Relaxed structures from a DFT study of interstitial H near the interface of amorphous HfO2 on monolayer WSe2

They can include metastable forms and reference structures, such as a clean host or a free molecule. Learned potentials proposed many of the starting structures, and made any amorphous part.

A periodic cell (H9Hf50O104Se32W16, charge -1), relaxed in r2SCAN+rVV10:
211
Lattice="13.1978 0 0 0 11.4296 0 0 0 20.1295" pbc="T T T"
Se 8.675 0.634 1.54
Se 6.994 3.484 1.532
Se 10.337 3.481 1.544
Se 8.661 6.371 1.514
Se 2.035 0.623 1.618
Se 11.973 0.638 1.581
Se 5.331 0.657 1.599
Se 0.405 3.482 1.577
Se 3.668 3.461 1.6
Se 11.974 6.337 1.556
Se 2.038 6.359 1.59
Se 5.305 6.351 1.555
Se 0.411 9.212 1.578
Se 7.019 9.238 1.553
Se 10.329 9.218 1.551
Se 3.666 9.251 1.609
W 8.67 2.544 3.194
W 11.951 2.539 3.247
W 5.354 2.566 3.246
W 0.39 5.39 3.242
W 3.673 5.384 3.234
W 7.014 5.406 3.175
W 10.303 5.399 3.195
W 11.961 8.24 3.222
W 5.346 8.283 3.201
W 8.664 8.261 3.198
W 7.025 11.135 3.222
W 10.312 11.119 3.228
W 2.031 2.526 3.274
W 2.047 8.262 3.263
W 0.395 11.102 3.277
W 3.695 11.124 3.287
Se 5.357 6.357 4.822
Se 11.936 0.639 4.926
Se 5.393 0.667 4.924
Se 8.668 0.656 4.889
Se 0.379 3.503 4.927
Se 3.684 3.494 4.915
Se 7.046 3.523 4.851
Se 10.286 3.511 4.882
Se 2.03 6.345 4.904
Se 11.928 6.341 4.899
Se 8.649 6.354 4.859
Se 0.387 9.187 4.931
Se 3.72 9.197 4.926
Se 7.016 9.211 4.872
Se 10.306 9.193 4.869
Se 2.038 0.626 4.957
H 5.802 6.675 7.024
O 5.46 3.433 7.267
H 2.663 5.576 7.394
H 9.616 9.732 7.465
H 0.339 0.337 7.567
O 3.456 6.042 7.694
O 0.077 10.842 7.719
O 0.94 2.073 7.775
O 10.979 2.48 7.856
O 6.014 6.334 7.903
H 10.074 10.175 7.876
Hf 5.966 1.725 8.11
O 8.381 7.647 8.105
O 2.805 9.4 8.166
O 4.021 0.964 8.26
O 7.972 1.363 8.469
O 13.12 5.028 8.482
Hf 12.694 3.157 8.64
O 1.061 7.656 8.551
Hf 4.978 4.709 8.723
O 11.947 8.589 8.885
O 10.704 6.335 9.049
O 6.028 11.149 8.958
Hf 2.399 1.883 9.085
O 3.158 3.796 9.138
Hf 3.022 7.539 9.096
Hf 0.632 9.625 9.115
Hf 9.952 8.203 9.24
O 4.985 8.553 9.33
Hf 4.073 10.469 9.28
Hf 9.935 2.038 9.408
Hf 6.928 7.454 9.412
O 8.767 3.757 9.627
Hf 12.733 6.687 9.559
O 5.784 2.88 9.722
O 9.871 11.304 9.796
O 2.09 11.398 9.789
O 8.153 9.252 9.947
Hf 7.799 11.249 9.916
O 0.848 2.928 10.247
O 6.489 5.439 10.171
O 4.068 6.047 10.214
O 11.794 1.348 10.306
O 11.3 3.641 10.348
Hf 9.928 5.192 10.608
O 1.627 6.234 10.627
O 2.264 9.038 10.608
O 8.793 7.016 10.752
O 13.069 10.572 10.93
Hf 7.271 3.372 11.022
Hf 2.361 4.369 11.003
O 8.326 1.483 11.123
O 3.17 2.099 11.12
O 13.127 8.037 11.182
O 10.499 8.984 11.211
O 11.588 6.065 11.42
O 4.253 10.775 11.359
Hf 11.175 11.094 11.371
O 6.396 7.859 11.588
O 7.019 10.535 11.711
Hf 12.644 2.646 11.824
Hf 1.715 11.003 11.821
Hf 5.238 6.102 11.872
O 8.855 4.33 12.137
Hf 1.722 7.74 12.121
Hf 8.445 8.762 12.058
Hf 4.377 1.296 12.434
O 6.263 1.968 12.354
O 0.882 4.233 12.401
O 3.771 4.685 12.381
O 6.336 4.492 12.539
O 3.817 7.812 12.455
Hf 11.687 7.678 12.633
Hf 5.276 9.378 12.59
O 0.759 1.242 12.663
O 11.258 1.237 12.769
O 9.356 10.687 12.88
Hf 7.616 0.551 13.133
O 1.368 9.505 13.162
O 2.943 0.173 13.373
O 11.77 3.72 13.351
O 9.746 8.078 13.516
O 0.439 7.106 13.601
O 5.587 11.316 13.631
O 7.145 8.96 13.716
O 11.909 9.561 13.654
O 8.557 2.257 13.835
Hf 7.856 4.237 13.936
O 3.673 2.491 13.992
Hf 0.02 5.061 14.127
O 7.99 6.242 14.094
O 5.228 6.328 14.06
O 11.436 6.218 14.155
Hf 10.53 2.402 14.263
Hf 4.29 4.373 14.408
Hf 1.866 1.541 14.464
O 2.686 5.602 14.595
O 4.789 9.01 14.624
O 0.675 3.135 14.844
Hf 10.229 10.039 14.764
Hf 0.337 9.412 15.049
O 6.239 3.888 15.08
Hf 6.636 7.545 15.074
O 7.692 11.358 15.122
O 9.609 4.278 15.157
Hf 9.753 6.514 15.159
O 10.205 0.653 15.322
Hf 3.497 7.299 15.254
O 1.209 11.248 15.449
Hf 5.626 10.737 15.557
O 2.054 8.605 15.779
O 10.146 8.372 15.947
O 11.918 10.313 16.032
O 11.502 2.6 16.109
O 13.144 5.198 16.155
O 7.94 6.846 16.439
O 5.191 7.116 16.409
O 2.28 2.087 16.482
O 4.221 3.99 16.529
O 6.058 1.15 16.636
O 6.677 9.35 16.593
O 12.888 8.021 16.825
O 4.007 11.075 16.811
Hf 8.308 0.788 16.934
O 8.128 2.87 16.881
Hf 0.238 3.229 16.899
Hf 6.189 3.397 17.069
O 10.203 5.86 17.108
O 2.947 6.594 17.08
Hf 11.394 0.583 17.151
O 9.603 10.62 17.217
Hf 10.092 3.739 17.262
Hf 1.942 0.157 17.409
O 0.082 1.198 17.608
Hf 1.681 8.017 17.831
Hf 10.802 8.923 17.799
Hf 12.371 6.14 17.904
O 9.969 1.704 18.004
Hf 3.211 3.126 18.082
O 6.445 5.141 18.051
O 11.899 4.113 18.171
Hf 4.737 6.486 18.226
Hf 8.164 6.436 18.318
O 1.385 9.961 18.323
Hf 5.081 0.508 18.416
O 1.418 3.785 18.37
O 7.3 0.069 18.536
Hf 7.092 9.44 18.541
O 8.87 8.369 18.607
O 5.224 2.584 18.664
O 11.755 10.552 18.712
O 3.112 1.136 18.79
O 9.002 4.577 18.929
O 0.805 6.625 18.883
O 11.289 7.434 18.946
O 6.457 7.507 18.903
O 3.605 8.096 18.927
H 12.702 10.422 18.911
O 3.624 4.98 19.144
H 4.113 8.927 19.145
H 2.701 5.297 19.229
O 5.266 10.095 19.158
H 8.465 3.984 19.471

A periodic cell (H9Hf50O104Se32W16, charge +1), relaxed in HSE06+D3(BJ):
211
Lattice="13.1978 0 0 0 11.4296 0 0 0 20.1295" pbc="T T T"
Se 2.025 0.662 1.625
Se 5.319 0.699 1.62
Se 8.664 0.677 1.568
Se 11.96 0.677 1.593
Se 0.388 3.53 1.586
Se 3.657 3.508 1.611
Se 6.981 3.531 1.551
Se 10.326 3.528 1.561
Se 2.024 6.404 1.607
Se 5.295 6.397 1.576
Se 8.65 6.416 1.552
Se 11.961 6.39 1.581
Se 0.395 9.251 1.603
Se 3.652 9.293 1.625
Se 7.01 9.279 1.581
Se 10.318 9.262 1.58
W 5.34 2.612 3.244
W 8.657 2.597 3.199
W 11.939 2.581 3.244
W 0.377 5.434 3.245
W 3.662 5.429 3.235
W 6.993 5.447 3.186
W 10.3 5.439 3.205
W 5.333 8.327 3.209
W 8.655 8.315 3.216
W 11.944 8.289 3.242
W 7.008 11.176 3.231
W 10.309 11.159 3.238
W 2.016 2.569 3.262
W 2.036 8.305 3.268
W 0.385 11.147 3.275
W 3.68 11.168 3.288
Se 7.028 3.562 4.844
Se 5.34 6.404 4.819
Se 8.639 6.392 4.838
Se 2.024 0.676 4.936
Se 5.376 0.718 4.911
Se 8.659 0.703 4.865
Se 11.933 0.685 4.911
Se 0.369 3.542 4.907
Se 3.658 3.536 4.887
Se 10.281 3.551 4.873
Se 2.017 6.385 4.89
Se 11.922 6.384 4.895
Se 0.379 9.236 4.92
Se 3.704 9.244 4.914
Se 10.293 9.249 4.891
Se 6.995 9.257 4.866
H 5.888 6.596 7.023
H 2.87 5.769 7.107
O 5.324 3.489 7.22
H 8.434 1.053 7.316
H 8.434 7.059 7.322
H 0.361 0.359 7.531
O 3.537 6.112 7.709
O 0.121 10.872 7.723
O 0.962 2.131 7.767
O 10.987 2.457 7.872
O 6.178 6.269 7.885
Hf 5.827 1.769 7.965
O 8.352 7.742 7.997
O 3.977 0.997 8.212
O 8.044 1.322 8.164
O 2.794 9.434 8.203
O 13.076 5.057 8.499
Hf 12.694 3.183 8.609
O 1.044 7.674 8.575
Hf 4.982 4.737 8.745
O 11.915 8.635 8.903
O 6.038 11.267 8.913
O 10.647 6.396 8.994
Hf 2.381 1.927 9.099
Hf 3.015 7.572 9.091
Hf 0.652 9.656 9.11
O 3.175 3.854 9.217
O 5.062 8.668 9.231
Hf 9.975 8.252 9.296
Hf 4.082 10.524 9.268
Hf 9.997 2.042 9.47
Hf 12.691 6.718 9.53
Hf 6.761 7.482 9.475
O 5.847 2.865 9.601
O 8.778 3.74 9.582
O 9.847 11.233 9.75
O 2.112 0.009 9.819
O 8.087 9.196 9.846
Hf 7.78 11.197 9.888
O 4.351 6.33 10.105
O 0.808 2.899 10.239
O 6.53 5.372 10.218
O 11.76 1.304 10.344
O 11.276 3.611 10.344
Hf 9.887 5.193 10.564
O 1.829 6.229 10.621
O 2.261 9.056 10.632
O 8.78 7.033 10.708
O 8.308 1.496 10.898
O 13.054 10.543 10.929
Hf 7.257 3.377 10.993
O 3.185 2.148 11.126
Hf 2.301 4.298 11.075
O 13.149 7.961 11.177
O 10.481 8.968 11.208
O 4.321 10.775 11.328
O 11.54 6.074 11.353
Hf 11.16 11.057 11.38
O 6.391 7.862 11.562
O 7.086 10.511 11.684
Hf 12.618 2.593 11.844
Hf 1.689 10.965 11.84
Hf 5.256 6.086 11.913
O 8.804 4.366 12.081
Hf 1.749 7.71 12.123
Hf 8.453 8.731 12.075
O 6.295 1.891 12.265
O 3.761 4.755 12.332
Hf 4.392 1.277 12.409
O 0.825 4.193 12.41
O 3.837 7.826 12.48
O 6.282 4.417 12.575
Hf 5.274 9.37 12.621
O 0.756 1.218 12.665
Hf 11.711 7.624 12.653
O 11.256 1.187 12.784
O 9.363 10.66 12.885
Hf 7.622 0.509 13.156
O 1.363 9.464 13.174
O 2.948 0.166 13.334
O 11.739 3.672 13.343
O 0.448 6.998 13.545
O 9.747 8.049 13.507
O 5.593 11.294 13.624
O 8.569 2.24 13.723
O 7.141 8.931 13.69
O 11.926 9.493 13.661
O 3.69 2.492 13.948
Hf 7.866 4.225 13.923
Hf 13.172 5.012 14.145
O 7.991 6.221 14.114
O 11.42 6.177 14.135
O 5.265 6.33 14.065
Hf 10.517 2.369 14.283
Hf 4.353 4.348 14.408
Hf 1.885 1.538 14.466
O 2.769 5.569 14.616
O 4.812 9.003 14.646
O 0.656 3.095 14.846
Hf 10.265 10.016 14.783
O 6.29 3.866 15.098
O 9.596 4.229 15.142
Hf 6.649 7.55 15.107
Hf 0.362 9.419 15.069
O 7.668 11.369 15.116
Hf 9.749 6.485 15.179
O 10.18 0.634 15.329
Hf 3.521 7.275 15.277
O 1.256 11.239 15.445
Hf 5.62 10.74 15.581
O 2.051 8.561 15.776
O 10.196 8.341 15.943
O 11.947 10.34 15.994
O 11.489 2.574 16.124
O 13.132 5.171 16.154
O 5.213 7.095 16.424
O 2.297 2.074 16.467
O 4.263 3.947 16.506
O 7.971 6.871 16.452
O 6.676 9.365 16.61
O 6.081 1.126 16.672
O 12.893 8.016 16.845
O 4.022 11.076 16.832
O 8.146 2.832 16.895
Hf 0.235 3.205 16.913
Hf 8.315 0.757 16.96
Hf 6.219 3.391 17.093
O 10.198 5.807 17.092
O 2.973 6.598 17.103
Hf 11.4 0.558 17.161
O 9.626 10.585 17.184
Hf 10.095 3.703 17.294
Hf 1.958 0.159 17.419
O 0.09 1.182 17.599
Hf 1.685 8.007 17.843
Hf 10.788 8.889 17.821
Hf 12.382 6.12 17.912
O 9.973 1.663 18.02
O 6.463 5.145 18.047
Hf 3.23 3.121 18.068
O 11.908 4.091 18.176
Hf 8.171 6.43 18.335
Hf 4.747 6.49 18.253
O 1.39 9.954 18.301
Hf 5.095 0.506 18.444
O 1.438 3.771 18.352
O 7.325 0.042 18.565
O 8.866 8.369 18.625
Hf 7.078 9.428 18.575
O 5.237 2.581 18.668
O 11.775 10.512 18.695
O 3.126 1.144 18.788
O 9.004 4.573 18.947
O 0.802 6.619 18.886
O 11.254 7.377 18.937
O 6.471 7.49 18.931
H 12.724 10.377 18.869
O 3.608 8.09 18.952
O 3.644 4.964 19.139
H 2.726 5.274 19.233
H 4.105 8.918 19.174
O 5.268 10.095 19.182
H 8.489 4.001 19.523

A periodic cell (H9Hf50O104Se32W16, net moment 1 μB), relaxed in HSE06+D3(BJ):
211
Lattice="13.1978 0 0 0 11.4296 0 0 0 20.1295" pbc="T T T"
Se 6.878 3.475 1.543
Se 1.9 0.618 1.602
Se 5.213 0.647 1.594
Se 8.556 0.627 1.561
Se 11.845 0.629 1.593
Se 0.278 3.474 1.591
Se 3.549 3.457 1.605
Se 10.219 3.472 1.567
Se 1.918 6.339 1.603
Se 5.191 6.341 1.57
Se 11.85 6.334 1.576
Se 8.548 6.365 1.553
Se 0.282 9.196 1.593
Se 3.54 9.221 1.598
Se 6.905 9.222 1.578
Se 10.209 9.211 1.581
W 8.544 2.537 3.202
W 5.234 2.551 3.236
W 0.27 5.381 3.245
W 3.559 5.371 3.235
W 6.886 5.395 3.177
W 10.193 5.382 3.208
W 11.835 8.234 3.238
W 5.225 8.272 3.198
W 8.544 8.264 3.217
W 3.556 11.102 3.241
W 6.895 11.127 3.221
W 10.198 11.108 3.233
W 1.916 2.517 3.261
W 11.826 2.527 3.253
W 1.927 8.246 3.254
W 0.273 11.094 3.265
Se 6.914 3.496 4.837
Se 8.529 6.336 4.838
Se 5.236 6.35 4.816
Se 1.925 0.614 4.917
Se 5.248 0.648 4.869
Se 11.822 0.626 4.914
Se 8.515 0.659 4.878
Se 0.268 3.486 4.908
Se 3.565 3.477 4.898
Se 10.17 3.496 4.882
Se 1.916 6.332 4.891
Se 11.816 6.331 4.896
Se 0.274 9.182 4.912
Se 3.592 9.196 4.893
Se 6.881 9.205 4.863
Se 10.185 9.2 4.888
H 6.938 1.426 6.16
H 5.82 6.714 7.056
H 2.828 5.719 7.222
O 5.423 3.462 7.258
H 8.547 7.035 7.345
H 0.436 0.371 7.544
O 3.562 6.126 7.692
O 0.206 10.869 7.683
O 1.011 2.107 7.766
O 11.038 2.537 7.819
O 6.164 6.354 7.88
Hf 6.04 1.747 8.044
O 8.464 7.73 8.006
O 2.885 9.409 8.197
O 4.089 0.987 8.268
O 8.051 1.389 8.512
O 13.153 5.064 8.479
Hf 12.754 3.188 8.614
O 1.101 7.696 8.554
Hf 5.045 4.731 8.722
O 11.994 8.651 8.918
O 6.098 11.177 8.927
Hf 2.465 1.916 9.08
O 3.22 3.827 9.143
O 10.742 6.404 9.05
Hf 3.051 7.551 9.124
Hf 0.711 9.671 9.102
Hf 9.985 2.045 9.345
Hf 10.069 8.263 9.333
O 5.061 8.553 9.335
Hf 4.14 10.516 9.276
Hf 6.88 7.511 9.482
O 8.841 3.766 9.625
Hf 12.801 6.707 9.569
O 5.914 2.976 9.673
O 9.924 11.24 9.719
O 2.166 11.42 9.806
O 8.177 9.216 9.861
Hf 7.865 11.252 9.89
O 11.826 1.353 10.241
O 0.903 2.942 10.226
O 6.54 5.548 10.178
O 4.119 6.064 10.22
O 11.366 3.658 10.326
Hf 9.984 5.198 10.618
O 1.678 6.249 10.613
O 2.299 9.05 10.627
O 8.868 7.054 10.747
O 13.106 10.588 10.91
Hf 7.364 3.319 11.025
Hf 2.419 4.372 11.005
O 8.432 1.456 11.122
O 3.246 2.145 11.11
O 13.171 8.032 11.206
O 10.551 9.004 11.238
O 4.347 10.783 11.342
Hf 11.219 11.136 11.32
O 11.634 6.08 11.409
O 6.442 7.871 11.582
O 7.12 10.511 11.697
Hf 12.692 2.653 11.793
Hf 1.738 10.981 11.835
Hf 5.286 6.085 11.891
O 8.909 4.354 12.132
Hf 1.769 7.742 12.137
Hf 8.509 8.775 12.082
O 6.326 1.914 12.296
Hf 4.422 1.3 12.424
O 0.93 4.22 12.389
O 3.824 4.694 12.386
O 6.398 4.459 12.506
O 3.873 7.821 12.469
O 0.796 1.234 12.648
Hf 5.334 9.388 12.597
O 11.295 1.266 12.693
Hf 11.755 7.66 12.67
O 9.411 10.666 12.903
Hf 7.681 0.534 13.139
O 1.416 9.484 13.172
O 2.983 0.177 13.344
O 11.812 3.711 13.321
O 9.797 8.082 13.543
O 0.485 7.058 13.581
O 5.636 11.306 13.616
O 7.207 8.954 13.71
O 11.993 9.498 13.723
O 8.607 2.262 13.808
Hf 7.888 4.235 13.933
O 3.713 2.484 13.988
Hf 0.052 5.031 14.113
O 8.028 6.232 14.126
O 5.291 6.316 14.06
Hf 10.58 2.395 14.237
O 11.47 6.202 14.161
Hf 4.312 4.367 14.422
Hf 1.895 1.533 14.457
O 2.745 5.617 14.587
O 4.874 9.012 14.621
O 0.688 3.103 14.834
Hf 10.317 9.99 14.783
O 7.691 0.004 15.14
O 6.267 3.872 15.071
Hf 6.674 7.556 15.078
Hf 0.404 9.368 15.112
O 10.393 0.604 15.204
O 9.637 4.265 15.158
Hf 9.789 6.496 15.182
Hf 3.562 7.313 15.241
O 1.237 11.257 15.448
Hf 5.644 10.768 15.563
O 2.206 8.674 15.775
O 10.226 8.329 15.998
O 11.505 2.602 16.111
O 13.174 5.156 16.127
O 11.973 10.23 16.127
O 5.236 7.125 16.409
O 2.297 2.088 16.479
O 4.244 3.993 16.534
O 7.977 6.909 16.457
O 6.671 9.397 16.623
O 6.073 1.163 16.682
O 13.124 7.907 16.68
O 4.034 11.107 16.816
O 8.133 2.877 16.904
Hf 0.244 3.22 16.899
Hf 8.273 0.795 16.994
Hf 11.412 0.577 17.093
Hf 6.195 3.388 17.064
O 10.185 5.841 17.125
O 2.995 6.589 17.057
O 9.583 10.644 17.088
Hf 10.111 3.734 17.273
Hf 1.942 0.157 17.406
O 0.085 1.186 17.593
Hf 12.429 6.177 17.831
Hf 1.738 8.009 17.811
Hf 10.655 8.979 17.87
O 9.971 1.675 17.968
O 6.472 5.142 18.031
Hf 3.212 3.123 18.081
O 11.921 4.142 18.143
Hf 4.743 6.459 18.211
Hf 8.152 6.421 18.319
O 1.4 9.947 18.29
Hf 5.066 0.519 18.44
O 1.421 3.761 18.376
O 7.295 0.045 18.582
Hf 7.009 9.423 18.581
O 5.22 2.591 18.666
O 8.829 8.399 18.675
O 3.109 1.14 18.796
O 11.643 10.604 18.751
O 9.005 4.582 18.949
O 0.826 6.628 18.859
O 6.45 7.476 18.929
O 11.362 7.494 18.863
O 3.64 8.057 18.947
H 12.573 10.454 18.972
O 3.623 4.971 19.147
H 2.706 5.289 19.235
H 4.129 8.89 19.168
O 5.221 10.1 19.191
H 8.472 3.993 19.489

A periodic cell (H9Hf50O104Se32W16, charge -1), relaxed in HSE06+D3(BJ):
211
Lattice="13.1978 0 0 0 11.4296 0 0 0 20.1295" pbc="T T T"
Se 8.679 0.668 1.544
Se 6.997 3.517 1.542
Se 10.343 3.513 1.55
Se 8.664 6.4 1.526
Se 2.043 0.656 1.621
Se 5.334 0.69 1.608
Se 11.979 0.67 1.582
Se 0.412 3.515 1.581
Se 3.676 3.497 1.608
Se 2.044 6.39 1.597
Se 5.309 6.381 1.569
Se 11.979 6.371 1.559
Se 0.419 9.243 1.585
Se 3.669 9.28 1.614
Se 7.021 9.268 1.564
Se 10.333 9.25 1.558
W 5.359 2.599 3.238
W 8.673 2.577 3.186
W 11.958 2.571 3.235
W 0.396 5.424 3.232
W 3.679 5.416 3.231
W 7.018 5.437 3.172
W 10.309 5.431 3.187
W 5.349 8.314 3.196
W 8.668 8.292 3.19
W 11.966 8.273 3.212
W 7.03 11.167 3.212
W 10.317 11.153 3.216
W 2.039 2.56 3.264
W 2.053 8.292 3.255
W 0.401 11.135 3.264
W 3.699 11.154 3.276
Se 7.05 3.554 4.835
Se 5.364 6.391 4.807
Se 8.657 6.385 4.837
Se 7.02 9.245 4.848
Se 10.311 9.228 4.844
Se 2.043 0.66 4.93
Se 5.396 0.697 4.896
Se 8.673 0.688 4.864
Se 11.942 0.67 4.898
Se 0.387 3.534 4.901
Se 3.69 3.525 4.894
Se 10.293 3.543 4.859
Se 2.034 6.375 4.884
Se 11.934 6.375 4.875
Se 0.391 9.22 4.905
Se 3.723 9.23 4.904
H 5.851 6.62 7.016
O 5.446 3.423 7.273
H 2.674 5.575 7.373
H 9.645 9.701 7.448
H 0.336 0.314 7.575
O 3.459 6.034 7.686
O 0.082 10.821 7.723
O 0.936 2.065 7.782
O 10.97 2.474 7.855
O 6.027 6.306 7.908
H 10.101 10.14 7.862
Hf 5.954 1.722 8.115
O 8.372 7.646 8.117
O 2.795 9.396 8.176
O 4.012 0.956 8.271
O 7.958 1.351 8.469
O 13.1 5.015 8.476
Hf 12.684 3.148 8.634
O 1.06 7.638 8.561
Hf 4.968 4.7 8.732
O 11.942 8.561 8.892
O 6.019 11.151 8.962
Hf 2.389 1.873 9.094
O 10.694 6.319 9.054
Hf 3.028 7.535 9.081
Hf 0.626 9.601 9.117
O 3.145 3.792 9.154
Hf 9.941 8.181 9.249
O 4.984 8.554 9.305
Hf 4.069 10.463 9.284
Hf 9.916 2.03 9.396
Hf 6.916 7.449 9.417
O 8.755 3.74 9.639
Hf 12.728 6.668 9.56
O 5.782 2.88 9.72
O 9.853 11.296 9.786
O 2.095 11.39 9.816
Hf 7.788 11.24 9.917
O 8.148 9.243 9.957
O 0.828 2.904 10.244
O 6.478 5.428 10.192
O 4.087 6.078 10.201
O 11.765 1.333 10.308
O 11.287 3.624 10.342
Hf 9.921 5.176 10.606
O 1.625 6.197 10.64
O 2.259 9.017 10.613
O 8.795 7.013 10.757
O 13.049 10.555 10.925
Hf 7.257 3.361 11.037
Hf 2.342 4.329 11.024
O 8.313 1.47 11.12
O 3.169 2.115 11.125
O 13.129 8.012 11.181
O 10.497 8.977 11.221
O 11.576 6.054 11.415
O 4.274 10.76 11.358
Hf 11.156 11.086 11.358
O 6.391 7.857 11.584
O 7.032 10.524 11.723
Hf 12.626 2.608 11.821
Hf 1.683 10.96 11.835
Hf 5.234 6.1 11.876
O 8.823 4.34 12.131
Hf 1.727 7.705 12.116
Hf 8.452 8.761 12.064
Hf 4.365 1.274 12.426
O 6.253 1.944 12.352
O 0.863 4.176 12.409
O 3.763 4.699 12.374
O 3.82 7.807 12.478
O 6.31 4.471 12.565
Hf 11.697 7.654 12.633
Hf 5.287 9.37 12.602
O 0.742 1.208 12.662
O 11.256 1.205 12.775
O 9.359 10.673 12.894
Hf 7.607 0.543 13.141
O 1.365 9.457 13.172
O 11.729 3.689 13.328
O 2.925 0.164 13.354
O 9.759 8.089 13.539
O 0.441 7.014 13.552
O 5.574 11.303 13.633
O 7.157 8.949 13.712
O 11.946 9.508 13.688
O 8.559 2.255 13.821
Hf 7.861 4.237 13.941
O 3.665 2.479 13.979
Hf 13.168 5.016 14.105
O 8 6.237 14.122
O 11.416 6.203 14.15
O 5.255 6.332 14.063
Hf 10.52 2.368 14.272
Hf 4.322 4.355 14.39
Hf 1.855 1.536 14.455
O 2.752 5.583 14.614
O 4.825 9.003 14.635
Hf 10.277 9.999 14.749
O 0.628 3.092 14.837
O 6.259 3.882 15.096
Hf 6.642 7.553 15.082
Hf 0.361 9.394 15.091
O 7.647 11.398 15.137
O 9.602 4.263 15.167
Hf 9.752 6.51 15.181
Hf 3.529 7.29 15.248
O 10.203 0.614 15.322
O 1.215 11.248 15.455
Hf 5.614 10.751 15.571
O 2.118 8.623 15.767
O 10.164 8.366 15.979
O 11.475 2.581 16.12
O 13.128 5.166 16.124
O 11.918 10.296 16.057
O 5.207 7.113 16.417
O 2.261 2.087 16.473
O 4.232 3.962 16.518
O 7.949 6.887 16.458
O 6.659 9.382 16.624
O 6.048 1.162 16.67
O 13.002 7.971 16.737
O 4.006 11.095 16.827
O 8.119 2.867 16.905
Hf 0.217 3.217 16.897
Hf 8.279 0.791 16.96
Hf 6.182 3.394 17.081
O 10.181 5.849 17.114
O 2.968 6.601 17.08
Hf 11.374 0.569 17.157
Hf 10.085 3.733 17.279
O 9.566 10.639 17.262
Hf 1.928 0.168 17.411
O 0.062 1.192 17.606
Hf 1.697 8.017 17.813
Hf 12.388 6.163 17.852
Hf 10.688 8.95 17.855
O 9.957 1.702 18.01
Hf 3.199 3.131 18.068
O 6.44 5.149 18.053
O 11.898 4.132 18.151
Hf 4.727 6.489 18.231
Hf 8.134 6.432 18.328
O 1.37 9.959 18.294
Hf 5.065 0.522 18.435
O 1.409 3.782 18.352
O 7.272 0.073 18.566
Hf 7.044 9.449 18.575
O 5.205 2.593 18.674
O 8.833 8.377 18.665
O 11.735 10.544 18.725
O 3.096 1.151 18.788
O 8.986 4.586 18.944
O 0.798 6.634 18.858
O 6.441 7.504 18.923
O 11.307 7.451 18.9
O 3.606 8.092 18.946
H 12.682 10.389 18.879
O 3.613 4.978 19.14
H 2.694 5.292 19.22
H 4.106 8.92 19.163
O 5.237 10.105 19.184
H 8.463 4 19.498
